Relaxed structures from a DFT study of these cases:
- solid Ti(NO3)4; molecular crystal, 4 formula units per primitive cell
- gaseous Ti(NO3)4; 4 formula units per primitive cell

They can include metastable forms, forms that only their symmetry keeps from distorting, and reference structures, such as a clean host or a free molecule. Many lattices were held, and may come from another functional.

The crystal (Ti(NO3)4), relaxed in rev-vdW-DF2 with the lattice free:
{"group": "P2_1/c", "cell": {"a": 7.768, "b": 13.53, "c": 10.26, "beta": 124.66}, "sites": [["N", "4e", 0.0129, 0.5655, 0.8449], ["N", "4e", 0.1021, 0.6754, 0.4699], ["N", "4e", 0.3612, 0.2429, 0.4374], ["N", "4e", 0.4937, 0.0512, 0.2273], ["O", "4e", 0.0189, 0.1075, 0.0726], ["O", "4e", 0.0402, 0.6067, 0.972], ["O", "4e", 0.139, 0.0176, 0.7496], ["O", "4e", 0.1501, 0.7183, 0.3791], ["O", "4e", 0.1691, 0.5838, 0.8355], ["O", "4e", 0.1991, 0.7172, 0.6081], ["O", "4e", 0.2139, 0.2198, 0.9283], ["O", "4e", 0.4063, 0.506, 0.6186], ["O", "4e", 0.4121, 0.2391, 0.837], ["O", "4e", 0.4213, 0.6341, 0.2735], ["O", "4e", 0.4829, 0.5387, 0.1364], ["O", "4e", 0.4902, 0.1807, 0.5461], ["Ti", "4e", 0.3238, 0.671, 0.0423]]}

A free molecule (4 N, 12 O and 1 Ti atoms), relaxed in rev-vdW-DF2:
17
pbc="F F F"
O 2.784 -2.179 -1.197
O 2.091 2.837 1.227
O -2.499 -0.002 2.772
O -2.376 -0.657 -2.802
O 1.513 -0.356 -1.369
O 1.147 -1.745 0.241
O 0.646 1.987 -0.231
O 1.348 0.743 1.386
O -0.796 -0.944 1.701
O -1.587 0.922 0.961
O -0.997 0.702 -1.712
O -1.274 -1.308 -0.978
N 1.884 -1.488 -0.799
N 1.412 1.933 0.819
N -1.688 -0.016 1.885
N -1.609 -0.43 -1.905
Ti 0 0 0
